Relaxed crystal structures

Ba11Sr4ScO16 (I4/mmm), relaxed in r2SCAN0:
{"group": "I4/mmm", "cell": {"a": 10.699, "c": 10.722}, "sites": [["Ba", "2a", 0, 0, 0], ["Ba", "4c", 0, 0.5, 0], ["Ba", "16n", 0, 0.2462, 0.2531], ["Sr", "8h", 0.2567, 0.2567, 0], ["Sc", "2b", 0, 0, 0.5], ["O", "4d", 0, 0.5, 0.25], ["O", "4e", 0, 0, 0.2989], ["O", "8f", 0.25, 0.25, 0.25], ["O", "8i", 0.2497, 0, 0], ["O", "8j", 0.2851, 0.5, 0]]}

Ba11Sr4MgO16 (I4/mmm), relaxed in r2SCAN0:
{"group": "I4/mmm", "cell": {"a": 10.752, "c": 10.729}, "sites": [["Ba", "2a", 0, 0, 0], ["Ba", "4c", 0, 0.5, 0], ["Ba", "16n", 0, 0.2458, 0.2549], ["Sr", "8h", 0.256, 0.256, 0], ["Mg", "2b", 0, 0, 0.5], ["O", "4d", 0, 0.5, 0.25], ["O", "4e", 0, 0, 0.3059], ["O", "8f", 0.25, 0.25, 0.25], ["O", "8i", 0.2449, 0, 0], ["O", "8j", 0.2562, 0.5, 0]]}

Ba11Sr4PdO16 (I4/mmm), relaxed in r2SCAN0:
{"group": "I4/mmm", "cell": {"a": 10.755, "c": 10.729}, "sites": [["Ba", "2a", 0, 0, 0], ["Ba", "4c", 0, 0.5, 0], ["Ba", "16n", 0, 0.2458, 0.2531], ["Sr", "8h", 0.2578, 0.2578, 0], ["Pd", "2b", 0, 0, 0.5], ["O", "4d", 0, 0.5, 0.25], ["O", "4e", 0, 0, 0.2745], ["O", "8f", 0.25, 0.25, 0.25], ["O", "8i", 0.2492, 0, 0], ["O", "8j", 0.2621, 0.5, 0]]}

Ba11Sr4PdO16 (I4/mmm), relaxed in PBEsol:
{"group": "I4/mmm", "cell": {"a": 10.751, "c": 10.624}, "sites": [["Ba", "2a", 0, 0, 0], ["Ba", "4c", 0, 0.5, 0], ["Ba", "16n", 0, 0.2466, 0.2553], ["Sr", "8h", 0.2557, 0.2557, 0], ["Pd", "2b", 0, 0, 0.5], ["O", "4d", 0, 0.5, 0.25], ["O", "4e", 0, 0, 0.303], ["O", "8f", 0.25, 0.25, 0.25], ["O", "8i", 0.243, 0, 0], ["O", "8j", 0.2417, 0.5, 0]]}

Ba11Sr4LuO16 (I4/mmm), relaxed in r2SCAN0:
{"group": "I4/mmm", "cell": {"a": 10.737, "c": 10.754}, "sites": [["Ba", "2a", 0, 0, 0], ["Ba", "4c", 0, 0.5, 0], ["Ba", "16n", 0, 0.2475, 0.2516], ["Sr", "8h", 0.2552, 0.2552, 0], ["Lu", "2b", 0, 0, 0.5], ["O", "4d", 0, 0.5, 0.25], ["O", "4e", 0, 0, 0.2878], ["O", "8f", 0.25, 0.25, 0.25], ["O", "8i", 0.2501, 0, 0], ["O", "8j", 0.2806, 0.5, 0]]}

Ba11Sr4YO16 (I4/mmm), relaxed in r2SCAN0:
{"group": "I4/mmm", "cell": {"a": 10.753, "c": 10.768}, "sites": [["Ba", "2a", 0, 0, 0], ["Ba", "4c", 0, 0.5, 0], ["Ba", "16n", 0, 0.2481, 0.2512], ["Sr", "8h", 0.2544, 0.2544, 0], ["Y", "2b", 0, 0, 0.5], ["O", "4d", 0, 0.5, 0.25], ["O", "4e", 0, 0, 0.2845], ["O", "8f", 0.25, 0.25, 0.25], ["O", "8i", 0.25, 0, 0], ["O", "8j", 0.2775, 0.5, 0]]}

Ba11Sr4LaO16 (I4/mmm), relaxed in r2SCAN0:
{"group": "I4/mmm", "cell": {"a": 10.81, "c": 10.821}, "sites": [["Ba", "2a", 0, 0, 0], ["Ba", "4c", 0, 0.5, 0], ["Ba", "16n", 0, 0.2501, 0.2495], ["Sr", "8h", 0.2515, 0.2515, 0], ["La", "2b", 0, 0, 0.5], ["O", "4d", 0, 0.5, 0.25], ["O", "4e", 0, 0, 0.2723], ["O", "8f", 0.25, 0.25, 0.25], ["O", "8i", 0.2498, 0, 0], ["O", "8j", 0.2672, 0.5, 0]]}

Ba11Sr4CdO16 (I4/mmm), relaxed in r2SCAN0:
{"group": "I4/mmm", "cell": {"a": 10.79, "c": 10.736}, "sites": [["Ba", "2a", 0, 0, 0], ["Ba", "4c", 0, 0.5, 0], ["Ba", "16n", 0, 0.2471, 0.253], ["Sr", "8h", 0.2559, 0.2559, 0], ["Cd", "2b", 0, 0, 0.5], ["O", "4d", 0, 0.5, 0.25], ["O", "4e", 0, 0, 0.2802], ["O", "8f", 0.25, 0.25, 0.25], ["O", "8i", 0.2473, 0, 0], ["O", "8j", 0.2559, 0.5, 0]]}

Ba11Sr4CaO16 (I4/mmm), relaxed in r2SCAN0:
{"group": "I4/mmm", "cell": {"a": 10.792, "c": 10.785}, "sites": [["Ba", "2a", 0, 0, 0], ["Ba", "4c", 0, 0.5, 0], ["Ba", "16n", 0, 0.2474, 0.2518], ["Sr", "8h", 0.2553, 0.2553, 0], ["Ca", "2b", 0, 0, 0.5], ["O", "4d", 0, 0.5, 0.25], ["O", "4e", 0, 0, 0.2687], ["O", "8f", 0.25, 0.25, 0.25], ["O", "8i", 0.2498, 0, 0], ["O", "8j", 0.2633, 0.5, 0]]}

Ba11Sr4AgO16 (I4/mmm), relaxed in r2SCAN0:
{"group": "I4/mmm", "cell": {"a": 10.824, "c": 10.69}, "sites": [["Ag", "2a", 0, 0, 0], ["Ba", "2b", 0, 0, 0.5], ["Ba", "4c", 0, 0.5, 0], ["Ba", "16n", 0, 0.2476, 0.2454], ["Sr", "8h", 0.2448, 0.2448, 0], ["O", "4d", 0, 0.5, 0.25], ["O", "4e", 0, 0, 0.2073], ["O", "8f", 0.25, 0.25, 0.25], ["O", "8i", 0.2547, 0, 0], ["O", "8j", 0.2559, 0.5, 0]]}
